Relaxed structures from a DFT study of S on C's site at the Si core of the basal 90° Shockley partial in SiC (P63mc)

They can include metastable forms and reference structures, such as a clean host or a free molecule. Learned potentials proposed many of the starting structures, and made any amorphous part.

The defect in the dipole's cell (C447SSi448, charge +1, net moment 1 μB), relaxed in r2SCAN:
896
Lattice="19.5527 -20.1928 -1.5565 17.7566 20.1928 1.5522 0 0 12.3107" pbc="T T T"
Si 8.975 -2.387 -0.184
C 8.89 -5.504 -0.063
C 17.587 -17.96 -0.014
Si 19.38 -17.337 -0.009
C 19.46 -15.446 -0.01
Si 15.945 -14.788 -0.011
Si 21.248 -14.822 -0.011
C 15.973 -12.901 -0.011
C 21.285 -12.92 -0.013
Si 14.208 -12.269 -0.011
Si 19.514 -12.286 -0.012
Si 24.853 -12.314 -0.021
C 14.205 -10.398 -0.012
C 19.52 -10.395 -0.011
C 24.863 -10.402 -0.016
Si 12.429 -9.787 -0.014
Si 17.742 -9.763 -0.011
Si 23.08 -9.759 -0.012
Si 28.431 -9.776 -0.018
C 12.411 -7.915 -0.019
C 17.718 -7.872 -0.01
C 23.07 -7.849 -0.01
C 28.44 -7.843 -0.011
Si 8.883 -7.353 -0.035
Si 14.169 -7.281 -0.012
Si 19.485 -7.241 -0.009
Si 24.847 -7.206 -0.011
Si 30.241 -7.25 -0.03
C 14.127 -5.405 -0.008
C 19.43 -5.351 -0.007
C 24.819 -5.295 -0.003
C 30.268 -5.32 -0.035
Si 10.644 -4.887 -0.019
Si 5.412 -4.813 -0.021
Si 15.871 -4.747 -0.006
Si 21.192 -4.707 -0.008
Si 32.094 -4.701 -0.017
Si 26.601 -4.635 0.016
C 10.653 -3.056 -0.008
C 5.494 -2.927 -0.019
C 15.77 -2.857 0.002
C 21.074 -2.812 -0.011
C 32.198 -2.783 -0.035
C 26.494 -2.718 0.039
Si 13.985 -2.254 0.004
Si 3.796 -2.238 0.011
Si 19.255 -2.197 -0.004
Si 24.592 -2.113 -0.001
C 13.782 -0.366 0.028
C 19.049 -0.312 -0.001
C 36.019 -0.3 -0.007
C 4.059 -0.346 0.071
Si 5.937 0.243 0.123
Si 11.99 0.228 0.071
Si 27.176 0.587 0.346
Si 9.407 0.203 1.202
C 8.073 -3.028 1.363
Si 25.107 0.454 1.416
C 8.969 2.095 1.413
C 20.238 -17.978 1.533
C 22.123 -15.465 1.529
C 16.812 -15.426 1.527
Si 23.923 -14.852 1.522
Si 18.591 -14.803 1.527
C 13.328 -12.877 1.528
C 18.626 -12.91 1.527
C 23.955 -12.94 1.521
Si 16.859 -12.277 1.527
Si 22.179 -12.296 1.526
C 11.549 -10.408 1.526
C 16.86 -10.396 1.527
C 22.19 -10.396 1.527
C 27.538 -10.414 1.522
Si 9.772 -9.806 1.524
Si 15.084 -9.773 1.527
Si 20.406 -9.762 1.528
Si 25.754 -9.767 1.525
C 9.764 -7.942 1.511
C 15.061 -7.891 1.526
C 20.387 -7.863 1.53
C 25.749 -7.845 1.53
Si 11.529 -7.324 1.526
Si 16.821 -7.255 1.529
Si 22.16 -7.228 1.53
Si 27.528 -7.23 1.534
C 6.258 -5.457 1.516
C 11.508 -5.463 1.529
C 16.768 -5.371 1.532
C 22.11 -5.334 1.532
C 27.533 -5.299 1.545
Si 8.031 -4.877 1.457
Si 29.366 -4.901 1.53
Si 13.24 -4.786 1.53
Si 18.521 -4.725 1.533
Si 23.878 -4.678 1.534
C 2.894 -2.871 1.541
C 13.166 -2.896 1.542
C 18.405 -2.833 1.536
C 23.752 -2.784 1.538
S 29.382 -2.72 1.526
Si 6.376 -2.359 1.526
Si 11.395 -2.311 1.526
Si 16.604 -2.216 1.543
Si 21.918 -2.173 1.535
Si 33.141 -2.155 1.525
C 21.683 -0.291 1.534
C 33.368 -0.269 1.5
Si 19.885 0.329 1.542
Si 35.179 0.345 1.524
Si 29.937 0.402 1.525
C 19.721 2.221 1.544
Si 5.187 2.796 1.544
Si 10.754 2.755 1.516
Si 16.152 2.821 1.547
Si 21.464 2.866 1.542
Si 31.868 2.906 1.543
C 5.251 4.697 1.535
C 10.689 4.659 1.531
C 16.068 4.712 1.543
C 21.395 4.75 1.546
C 31.926 4.786 1.543
Si 7.059 5.305 1.508
Si 12.471 5.312 1.539
Si 17.838 5.354 1.544
Si 28.425 5.463 1.547
C 7.078 7.227 1.526
C 12.445 7.224 1.541
C 17.799 7.25 1.544
C 23.119 7.28 1.548
C 28.426 7.325 1.543
Si 10.656 7.846 1.537
Si 16.015 7.867 1.543
Si 21.343 7.886 1.545
Si 26.65 7.918 1.548
C 10.659 9.767 1.54
C 16.009 9.764 1.544
C 21.33 9.764 1.543
C 26.644 9.777 1.539
Si 14.233 10.397 1.543
Si 19.56 10.394 1.544
Si 24.868 10.383 1.54
C 14.254 12.308 1.546
C 19.574 12.286 1.544
C 24.866 12.25 1.535
Si 16.046 12.927 1.546
Si 21.35 12.898 1.542
C 16.1 14.824 1.549
C 21.392 14.78 1.543
Si 17.9 15.449 1.549
Si 27.046 -1.782 1.599
C 11.155 -0.421 1.593
C 1.351 -0.316 1.55
C 16.387 -0.331 1.56
Si 3.16 0.303 1.567
Si 14.567 0.284 1.584
C 3.358 2.195 1.551
C 14.381 2.178 1.551
C 24.919 2.346 1.559
C 30.094 2.289 1.556
Si 26.656 2.992 1.601
C 26.664 4.847 1.574
Si 23.147 5.4 1.552
C 18.013 17.346 1.555
Si 16.272 17.999 1.55
C 28.159 -0.199 1.728
C 6.748 -0.523 1.758
C 8.279 -0.527 2.472
Si 8.81 -2.358 2.906
Si 8.883 -7.34 3.045
C 8.879 -5.48 3.02
Si 10.618 -4.831 3.05
C 24.365 -0.233 3.029
C 30.845 -0.213 3.037
Si 7.945 2.717 2.971
C 7.956 4.641 3.026
C 17.583 -17.96 3.066
Si 19.376 -17.337 3.07
C 19.457 -15.446 3.067
Si 15.954 -14.775 3.067
Si 21.246 -14.821 3.066
C 15.979 -12.893 3.067
C 21.284 -12.92 3.065
Si 14.21 -12.272 3.068
Si 19.513 -12.286 3.067
Si 24.855 -12.316 3.059
C 14.207 -10.401 3.067
C 19.52 -10.395 3.067
C 24.865 -10.403 3.065
Si 12.432 -9.792 3.064
Si 17.74 -9.765 3.067
Si 23.081 -9.759 3.066
Si 28.431 -9.775 3.066
C 12.417 -7.925 3.06
C 17.717 -7.874 3.068
C 23.071 -7.848 3.069
C 28.44 -7.842 3.074
Si 14.171 -7.282 3.064
Si 19.484 -7.242 3.069
Si 24.848 -7.205 3.07
Si 30.241 -7.249 3.086
C 14.13 -5.406 3.065
C 19.428 -5.353 3.072
C 24.822 -5.294 3.07
C 30.269 -5.318 3.095
Si 5.413 -4.819 3.065
Si 15.87 -4.745 3.071
Si 21.19 -4.708 3.072
Si 32.1 -4.708 3.076
Si 26.602 -4.626 3.082
C 5.5 -2.941 3.073
C 10.575 -2.937 3.056
C 15.766 -2.853 3.079
C 21.067 -2.816 3.074
C 32.216 -2.802 3.092
C 26.489 -2.702 3.127
Si 3.792 -2.248 3.08
Si 13.976 -2.247 3.086
Si 19.252 -2.198 3.076
Si 24.611 -2.111 3.069
C 13.696 -0.366 3.141
C 3.977 -0.35 3.11
C 19.038 -0.314 3.075
C 36.009 -0.299 3.075
Si 5.771 0.24 3.146
Si 0.516 0.324 3.093
Si 17.241 0.311 3.087
Si 22.532 0.366 3.059
Si 32.595 0.387 3.059
C 6.072 2.131 3.067
C 11.662 2.119 3.086
C 17.067 2.205 3.083
C 22.347 2.25 3.085
C 32.721 2.269 3.078
Si 2.495 2.832 3.093
Si 13.453 2.781 3.09
Si 18.822 2.844 3.081
Si 24.071 2.919 3.097
Si 34.498 2.882 3.077
Si 29.28 3.012 3.092
C 13.378 4.68 3.081
C 18.74 4.731 3.082
C 24.032 4.794 3.1
C 29.304 4.858 3.081
Si 9.76 5.275 3.065
Si 15.158 5.333 3.083
Si 20.5 5.374 3.084
Si 25.78 5.446 3.107
Si 31.074 5.445 3.081
C 9.759 7.205 3.075
C 15.124 7.237 3.082
C 20.463 7.262 3.083
C 25.77 7.312 3.091
Si 7.978 7.855 3.069
Si 13.336 7.854 3.082
Si 18.684 7.877 3.082
Si 23.994 7.903 3.086
Si 29.311 7.923 3.082
C 13.335 9.763 3.083
C 18.673 9.765 3.082
C 23.984 9.769 3.08
Si 11.557 10.403 3.081
Si 16.902 10.397 3.082
Si 22.212 10.389 3.081
C 11.572 12.332 3.084
C 16.921 12.297 3.084
C 22.218 12.27 3.08
Si 13.372 12.943 3.083
Si 18.704 12.916 3.084
Si 23.992 12.868 3.074
C 18.757 14.807 3.086
C 13.414 14.856 3.084
Si 20.545 15.427 3.084
Si 15.233 15.468 3.086
C 15.336 17.369 3.087
Si 18.922 17.981 3.094
Si 11.819 0.219 3.188
C 27.531 2.396 3.152
Si 30.542 -2.024 3.27
Si 27.876 0.595 3.444
Si 8.342 0.212 4.293
C 8.059 -3.007 4.496
Si 29.967 0.573 4.489
C 8.798 2.081 4.503
C 20.237 -17.977 4.607
C 22.123 -15.464 4.604
C 16.808 -15.431 4.606
Si 23.922 -14.85 4.597
Si 18.588 -14.806 4.607
C 13.324 -12.885 4.607
C 18.625 -12.911 4.606
C 23.954 -12.939 4.598
Si 16.858 -12.277 4.607
Si 22.179 -12.296 4.603
C 11.55 -10.408 4.603
C 16.86 -10.396 4.607
C 22.19 -10.395 4.605
C 27.538 -10.414 4.601
Si 9.773 -9.806 4.598
Si 15.084 -9.771 4.605
Si 20.407 -9.761 4.606
Si 25.759 -9.758 4.603
C 9.765 -7.944 4.584
C 15.06 -7.889 4.605
C 20.389 -7.861 4.608
C 25.759 -7.831 4.608
Si 11.527 -7.321 4.59
Si 16.821 -7.255 4.607
Si 22.163 -7.225 4.608
Si 27.541 -7.186 4.614
C 6.259 -5.463 4.597
C 11.506 -5.458 4.582
C 16.767 -5.371 4.61
C 22.116 -5.329 4.61
C 27.534 -5.241 4.623
Si 8.022 -4.868 4.556
Si 13.246 -4.797 4.604
Si 18.52 -4.726 4.611
Si 23.887 -4.67 4.611
Si 29.337 -4.616 4.616
C 2.897 -2.866 4.621
C 13.18 -2.918 4.614
C 18.403 -2.833 4.616
C 23.769 -2.771 4.618
C 29.35 -2.63 4.623
Si 11.414 -2.364 4.626
Si 6.38 -2.299 4.609
Si 16.605 -2.216 4.619
Si 21.922 -2.172 4.613
Si 33.169 -2.168 4.629
C 1.367 -0.316 4.641
C 16.401 -0.331 4.626
C 21.675 -0.293 4.589
C 33.377 -0.277 4.611
Si 14.592 0.287 4.641
Si 19.879 0.329 4.607
Si 35.177 0.345 4.62
Si 25.099 0.394 4.605
C 3.372 2.189 4.634
C 14.396 2.18 4.624
C 19.716 2.221 4.62
C 24.958 2.288 4.637
C 30.146 2.409 4.624
Si 10.684 2.682 4.599
Si 5.207 2.781 4.628
Si 16.16 2.824 4.622
Si 21.458 2.867 4.62
Si 31.899 2.95 4.62
C 10.656 4.618 4.611
C 5.258 4.687 4.615
C 16.072 4.714 4.621
C 21.392 4.752 4.623
C 31.945 4.816 4.619
Si 7.066 5.291 4.588
Si 12.454 5.292 4.617
Si 17.84 5.356 4.621
Si 23.14 5.414 4.627
Si 28.425 5.454 4.631
C 7.081 7.22 4.605
C 12.437 7.213 4.618
C 17.8 7.251 4.621
C 23.115 7.289 4.624
C 28.427 7.319 4.623
Si 10.654 7.847 4.615
Si 16.016 7.868 4.621
Si 21.34 7.889 4.623
Si 26.651 7.917 4.626
C 10.659 9.768 4.619
C 16.009 9.765 4.621
C 21.328 9.766 4.62
C 26.644 9.775 4.616
Si 14.233 10.399 4.621
Si 19.559 10.395 4.621
Si 24.869 10.385 4.617
C 14.253 12.311 4.622
C 19.573 12.286 4.622
C 24.867 12.255 4.612
Si 16.046 12.928 4.623
Si 21.349 12.897 4.62
C 16.099 14.825 4.624
C 21.391 14.778 4.621
Si 17.9 15.451 4.626
C 18.012 17.35 4.631
Si 16.269 17.999 4.63
Si 27.351 -2.046 4.675
C 6.596 -0.403 4.688
Si 3.188 0.299 4.667
Si 26.665 2.983 4.678
C 26.662 4.84 4.651
C 11.024 -0.534 4.837
C 26.89 -0.22 4.789
C 9.483 -0.555 5.513
Si 8.975 -2.387 5.971
C 17.586 -17.962 6.141
Si 19.379 -17.339 6.146
C 19.459 -15.447 6.145
Si 15.943 -14.79 6.144
Si 21.248 -14.822 6.144
C 15.972 -12.902 6.144
C 21.285 -12.921 6.143
Si 14.207 -12.27 6.144
Si 19.514 -12.286 6.144
Si 24.854 -12.312 6.136
C 14.205 -10.399 6.143
C 19.52 -10.395 6.145
C 24.865 -10.399 6.141
Si 12.429 -9.787 6.142
Si 17.741 -9.763 6.145
Si 23.082 -9.756 6.144
Si 28.433 -9.767 6.14
C 12.41 -7.915 6.137
C 17.718 -7.872 6.146
C 23.074 -7.845 6.146
C 28.443 -7.833 6.146
Si 8.883 -7.353 6.12
Si 14.169 -7.281 6.144
Si 19.485 -7.241 6.147
Si 24.854 -7.199 6.148
Si 30.236 -7.214 6.14
C 8.89 -5.504 6.092
C 14.127 -5.405 6.147
C 19.43 -5.352 6.149
C 30.265 -5.291 6.133
Si 10.644 -4.887 6.136
Si 5.412 -4.813 6.134
Si 15.87 -4.747 6.15
Si 21.192 -4.706 6.149
Si 32.088 -4.692 6.145
C 10.653 -3.056 6.147
C 5.495 -2.927 6.136
C 32.173 -2.781 6.141
C 24.228 -0.259 6.111
C 30.649 -0.21 6.08
Si 22.479 0.352 6.133
Si 32.509 0.381 6.127
C 11.689 2.121 6.142
Si 7.956 2.721 6.091
C 7.96 4.644 6.126
Si 9.761 5.279 6.145
Si 7.978 7.857 6.147
C 24.826 -5.285 6.152
Si 26.612 -4.616 6.186
C 15.769 -2.857 6.157
C 21.068 -2.812 6.152
C 26.56 -2.68 6.247
Si 13.985 -2.254 6.159
Si 3.797 -2.238 6.166
Si 19.252 -2.197 6.155
Si 24.62 -2.112 6.171
Si 30.384 -2.102 6.153
C 13.782 -0.366 6.184
C 4.06 -0.346 6.226
C 19.046 -0.312 6.158
C 36.023 -0.302 6.151
Si 11.99 0.228 6.227
Si 0.512 0.326 6.168
Si 17.234 0.311 6.169
C 6.102 2.14 6.184
C 17.065 2.204 6.165
C 22.343 2.247 6.154
C 32.704 2.262 6.155
C 27.516 2.359 6.226
Si 2.492 2.835 6.167
Si 13.465 2.793 6.154
Si 18.822 2.841 6.161
Si 24.062 2.936 6.157
Si 34.49 2.874 6.158
Si 29.267 2.961 6.178
C 13.383 4.687 6.156
C 18.74 4.729 6.161
C 24.028 4.803 6.161
C 29.294 4.828 6.169
Si 15.161 5.336 6.158
Si 20.5 5.373 6.162
Si 25.78 5.448 6.181
Si 31.065 5.433 6.16
C 9.76 7.208 6.152
C 15.125 7.239 6.159
C 20.464 7.262 6.162
C 25.769 7.312 6.168
Si 13.337 7.854 6.156
Si 18.684 7.877 6.161
Si 23.993 7.903 6.163
Si 29.311 7.925 6.159
C 13.337 9.762 6.158
C 18.673 9.765 6.16
C 23.984 9.77 6.157
Si 11.559 10.4 6.162
Si 16.901 10.397 6.16
Si 22.212 10.389 6.159
C 11.58 12.32 6.169
C 16.921 12.297 6.161
C 22.218 12.269 6.158
Si 13.376 12.941 6.166
Si 18.704 12.917 6.161
Si 23.993 12.865 6.153
C 13.421 14.846 6.168
C 18.757 14.809 6.163
Si 20.545 15.429 6.163
Si 15.236 15.463 6.167
C 15.356 17.362 6.173
Si 18.923 17.981 6.174
Si 5.938 0.243 6.278
Si 27.164 0.546 6.524
Si 9.407 0.203 7.357
C 8.074 -3.028 7.518
Si 8.031 -4.877 7.613
Si 25.074 0.536 7.564
C 8.969 2.095 7.569
C 20.238 -17.978 7.688
C 22.123 -15.465 7.684
C 16.81 -15.429 7.682
Si 23.923 -14.852 7.677
Si 18.589 -14.805 7.682
C 13.327 -12.878 7.683
C 18.625 -12.911 7.682
C 23.955 -12.939 7.676
Si 16.858 -12.277 7.682
Si 22.18 -12.295 7.681
C 11.549 -10.407 7.682
C 16.86 -10.396 7.682
C 22.191 -10.394 7.682
C 27.54 -10.41 7.677
Si 9.772 -9.805 7.679
Si 15.084 -9.773 7.682
Si 20.407 -9.761 7.683
Si 25.759 -9.757 7.68
C 9.764 -7.942 7.667
C 15.061 -7.892 7.681
C 20.389 -7.862 7.685
C 25.761 -7.832 7.684
Si 11.528 -7.324 7.681
Si 16.821 -7.255 7.685
Si 22.163 -7.226 7.685
Si 27.546 -7.191 7.688
C 6.258 -5.457 7.671
C 11.508 -5.463 7.685
C 16.768 -5.371 7.688
C 22.114 -5.331 7.688
C 27.556 -5.267 7.7
Si 13.239 -4.786 7.685
Si 18.519 -4.725 7.688
Si 23.884 -4.675 7.69
Si 29.383 -4.661 7.686
C 2.897 -2.872 7.696
C 13.165 -2.896 7.698
C 18.401 -2.833 7.692
C 23.767 -2.782 7.694
C 29.453 -2.761 7.685
Si 6.376 -2.359 7.681
Si 11.395 -2.311 7.682
Si 16.602 -2.216 7.699
Si 21.924 -2.174 7.692
Si 33.136 -2.169 7.68
C 11.154 -0.421 7.748
C 1.353 -0.316 7.706
C 16.386 -0.331 7.716
C 21.687 -0.292 7.691
C 33.371 -0.277 7.654
Si 3.161 0.303 7.723
Si 14.566 0.284 7.74
Si 19.886 0.329 7.699
Si 35.175 0.342 7.679
Si 29.927 0.408 7.677
C 3.358 2.194 7.706
C 14.381 2.178 7.706
C 19.723 2.221 7.699
C 30.086 2.296 7.712
C 24.911 2.387 7.709
Si 5.187 2.796 7.699
Si 10.754 2.755 7.671
Si 16.152 2.821 7.702
Si 21.466 2.865 7.698
Si 31.862 2.903 7.698
C 5.251 4.697 7.691
C 10.689 4.659 7.686
C 16.068 4.712 7.699
C 21.396 4.749 7.702
C 31.924 4.785 7.698
C 26.665 4.851 7.729
Si 7.059 5.305 7.664
Si 12.47 5.313 7.695
Si 17.838 5.354 7.699
Si 23.146 5.404 7.708
Si 28.424 5.467 7.703
C 7.078 7.228 7.682
C 12.445 7.225 7.696
C 17.799 7.25 7.699
C 23.119 7.283 7.703
C 28.426 7.328 7.698
Si 10.655 7.848 7.694
Si 16.015 7.867 7.699
Si 21.342 7.887 7.701
Si 26.65 7.92 7.703
C 10.658 9.768 7.698
C 16.009 9.764 7.699
C 21.33 9.765 7.698
C 26.644 9.779 7.694
Si 14.233 10.397 7.699
Si 19.56 10.395 7.699
Si 24.867 10.383 7.696
C 14.255 12.307 7.702
C 19.574 12.286 7.699
C 24.866 12.25 7.691
Si 16.046 12.926 7.702
Si 21.35 12.898 7.697
C 16.101 14.822 7.704
C 21.392 14.78 7.698
Si 17.901 15.449 7.705
C 18.017 17.346 7.711
Si 16.276 17.997 7.711
Si 27.653 -2.086 7.761
Si 26.659 2.998 7.756
C 6.748 -0.523 7.913
C 28.16 -0.235 7.886
C 8.279 -0.527 8.627
Si 8.81 -2.358 9.061
Si 7.945 2.717 9.127
C 17.583 -17.96 9.219
Si 19.376 -17.337 9.223
C 19.457 -15.446 9.222
Si 15.955 -14.775 9.221
Si 21.246 -14.821 9.221
C 15.979 -12.893 9.222
C 21.284 -12.92 9.219
Si 14.21 -12.271 9.223
Si 19.513 -12.286 9.221
Si 24.856 -12.314 9.213
C 14.207 -10.401 9.222
C 19.52 -10.395 9.222
C 24.867 -10.4 9.218
Si 12.432 -9.792 9.22
Si 17.741 -9.765 9.222
Si 23.083 -9.757 9.221
Si 28.433 -9.767 9.218
C 12.417 -7.925 9.215
C 17.717 -7.873 9.223
C 23.075 -7.845 9.224
C 28.444 -7.835 9.226
Si 8.883 -7.34 9.201
Si 14.171 -7.282 9.219
Si 19.484 -7.242 9.224
Si 24.855 -7.201 9.223
Si 30.236 -7.215 9.226
C 8.878 -5.48 9.175
C 14.13 -5.406 9.22
C 19.429 -5.353 9.227
C 24.829 -5.289 9.225
C 30.268 -5.293 9.236
Si 5.413 -4.819 9.22
Si 10.617 -4.831 9.205
Si 15.87 -4.745 9.227
Si 21.19 -4.708 9.226
Si 32.095 -4.7 9.225
Si 26.616 -4.621 9.228
C 5.5 -2.941 9.228
C 10.575 -2.937 9.212
C 15.765 -2.853 9.235
C 21.065 -2.817 9.225
C 32.194 -2.8 9.228
C 26.57 -2.687 9.231
Si 3.792 -2.248 9.236
Si 13.976 -2.247 9.242
Si 19.251 -2.199 9.23
Si 24.666 -2.117 9.202
Si 30.424 -2.106 9.191
C 19.04 -0.315 9.231
C 36.012 -0.3 9.228
C 24.41 -0.236 9.162
C 30.828 -0.243 9.163
Si 0.516 0.324 9.247
Si 17.241 0.311 9.243
Si 22.548 0.361 9.21
Si 32.575 0.371 9.202
C 6.072 2.131 9.223
C 11.662 2.119 9.242
C 17.068 2.205 9.239
C 22.354 2.247 9.24
C 32.717 2.26 9.23
Si 2.495 2.832 9.248
Si 13.453 2.781 9.246
Si 18.823 2.843 9.236
Si 34.494 2.877 9.23
Si 29.276 3.013 9.244
C 7.956 4.641 9.181
C 13.377 4.68 9.236
C 18.741 4.73 9.238
C 29.301 4.86 9.237
Si 9.76 5.275 9.22
Si 15.158 5.333 9.238
Si 20.501 5.373 9.24
Si 31.072 5.444 9.236
C 9.759 7.205 9.23
C 15.123 7.238 9.238
C 20.464 7.262 9.239
C 25.77 7.314 9.246
Si 7.979 7.859 9.224
Si 13.335 7.856 9.237
Si 18.685 7.877 9.238
Si 23.993 7.904 9.242
Si 29.311 7.924 9.238
C 13.334 9.765 9.238
C 18.674 9.764 9.238
C 23.983 9.77 9.236
Si 11.556 10.412 9.236
Si 16.902 10.396 9.238
Si 22.212 10.39 9.237
C 11.572 12.34 9.239
C 16.922 12.296 9.239
C 22.218 12.27 9.236
Si 13.371 12.946 9.238
Si 18.705 12.916 9.239
Si 23.992 12.868 9.229
C 18.758 14.807 9.242
C 13.417 14.851 9.239
Si 20.545 15.427 9.24
Si 15.231 15.466 9.241
C 15.34 17.366 9.243
Si 18.925 17.98 9.25
C 13.696 -0.366 9.296
C 3.978 -0.35 9.265
Si 5.771 0.24 9.301
Si 11.819 0.219 9.343
C 27.528 2.383 9.301
Si 24.069 2.93 9.26
C 24.031 4.801 9.258
Si 25.781 5.45 9.262
Si 27.873 0.573 9.59
Si 8.342 0.212 10.449
Si 29.972 0.572 10.605
C 9.765 -7.944 10.74
Si 11.527 -7.321 10.745
C 11.506 -5.458 10.738
Si 8.022 -4.868 10.712
C 8.059 -3.007 10.652
C 23.78 -2.773 10.744
C 29.351 -2.634 10.734
Si 33.17 -2.168 10.74
C 21.687 -0.293 10.739
C 8.798 2.081 10.658
Si 7.066 5.292 10.743
C 20.237 -17.976 10.762
C 22.122 -15.463 10.758
C 16.81 -15.429 10.761
Si 23.922 -14.85 10.752
Si 18.59 -14.805 10.762
C 13.326 -12.883 10.762
C 18.625 -12.91 10.761
C 23.954 -12.939 10.751
Si 16.859 -12.277 10.762
Si 22.179 -12.296 10.757
C 11.55 -10.408 10.759
C 16.86 -10.395 10.762
C 22.19 -10.395 10.759
C 27.538 -10.414 10.753
Si 9.773 -9.807 10.754
Si 15.084 -9.771 10.76
Si 20.407 -9.761 10.761
Si 25.759 -9.759 10.757
C 15.06 -7.889 10.76
C 20.389 -7.861 10.762
C 25.759 -7.832 10.763
Si 16.821 -7.255 10.762
Si 22.163 -7.225 10.762
Si 27.542 -7.189 10.763
C 6.259 -5.463 10.753
C 16.767 -5.371 10.765
C 22.117 -5.329 10.764
C 27.537 -5.249 10.776
Si 13.246 -4.797 10.759
Si 18.52 -4.726 10.766
Si 23.89 -4.671 10.76
Si 29.338 -4.619 10.752
C 2.897 -2.866 10.777
C 13.179 -2.918 10.769
C 18.404 -2.834 10.77
Si 11.414 -2.364 10.782
Si 6.38 -2.299 10.764
Si 16.605 -2.216 10.773
Si 21.93 -2.173 10.755
Si 27.355 -2.054 10.825
C 6.596 -0.403 10.843
C 1.366 -0.316 10.796
C 16.401 -0.331 10.78
C 33.376 -0.277 10.756
Si 3.188 0.299 10.822
Si 14.592 0.287 10.797
Si 19.885 0.329 10.76
Si 35.177 0.345 10.768
Si 25.114 0.393 10.765
C 3.372 2.189 10.79
C 14.397 2.18 10.779
C 19.718 2.22 10.774
C 24.961 2.286 10.791
C 30.149 2.408 10.771
Si 10.684 2.682 10.754
Si 5.207 2.781 10.783
Si 16.16 2.824 10.777
Si 21.461 2.865 10.777
Si 26.667 2.988 10.826
Si 31.9 2.95 10.768
C 10.656 4.618 10.766
C 5.258 4.687 10.77
C 16.072 4.714 10.776
C 21.393 4.75 10.778
C 26.663 4.843 10.802
C 31.946 4.817 10.773
Si 12.453 5.293 10.772
Si 17.841 5.356 10.776
Si 23.142 5.412 10.787
Si 28.427 5.455 10.787
C 7.081 7.22 10.759
C 12.437 7.214 10.773
C 17.8 7.251 10.777
C 23.116 7.287 10.782
C 28.427 7.32 10.779
Si 10.654 7.848 10.769
Si 16.016 7.868 10.776
Si 21.341 7.888 10.778
Si 26.651 7.917 10.782
C 10.658 9.768 10.772
C 16.009 9.764 10.776
C 21.329 9.766 10.776
C 26.644 9.776 10.772
Si 14.234 10.4 10.775
Si 19.559 10.395 10.777
Si 24.869 10.385 10.773
C 14.255 12.31 10.776
C 19.573 12.286 10.778
C 24.867 12.255 10.767
Si 16.046 12.927 10.777
Si 21.349 12.897 10.776
C 16.101 14.824 10.779
C 21.391 14.778 10.777
Si 17.901 15.45 10.781
C 18.016 17.349 10.786
Si 16.273 17.997 10.78
C 11.024 -0.534 10.992
C 26.9 -0.225 10.952
C 9.483 -0.555 11.669
Si 30.51 -2.021 12.073
C 30.671 -0.18 12.213
Si 7.956 2.721 12.246
C 24.223 -0.265 12.254
Si 0.511 0.326 12.322
Si 17.236 0.311 12.323
Si 22.483 0.354 12.289
Si 32.529 0.398 12.272
C 6.102 2.14 12.339
C 11.689 2.121 12.297
C 17.066 2.204 12.319
C 22.343 2.246 12.312
C 32.71 2.27 12.307
Si 2.492 2.835 12.322
Si 13.465 2.793 12.309
Si 18.822 2.841 12.316
Si 24.07 2.918 12.323
Si 34.495 2.879 12.312
Si 29.277 2.965 12.328
C 7.96 4.644 12.281
C 13.383 4.687 12.311
C 18.74 4.729 12.316
C 24.031 4.793 12.319
C 29.301 4.831 12.325
Si 9.761 5.279 12.3
Si 15.161 5.336 12.313
Si 20.5 5.372 12.318
Si 25.781 5.444 12.337
Si 31.069 5.436 12.315
C 9.76 7.208 12.307
C 15.125 7.239 12.314
C 20.463 7.261 12.317
C 25.769 7.31 12.323
Si 7.978 7.857 12.301
Si 13.337 7.854 12.311
Si 18.684 7.877 12.316
Si 23.994 7.903 12.319
Si 29.311 7.925 12.315
C 13.337 9.762 12.313
C 18.673 9.765 12.316
C 23.984 9.769 12.313
Si 11.559 10.4 12.309
Si 16.901 10.397 12.316
Si 22.212 10.389 12.314
C 11.581 12.32 12.309
C 16.921 12.297 12.317
C 22.218 12.269 12.313
Si 13.376 12.941 12.316
Si 18.704 12.917 12.317
Si 23.993 12.865 12.308
C 13.421 14.846 12.319
C 18.757 14.808 12.319
Si 20.545 15.429 12.318
Si 15.237 15.463 12.319
C 15.356 17.362 12.319
Si 18.923 17.981 12.329
C 27.527 2.386 12.372
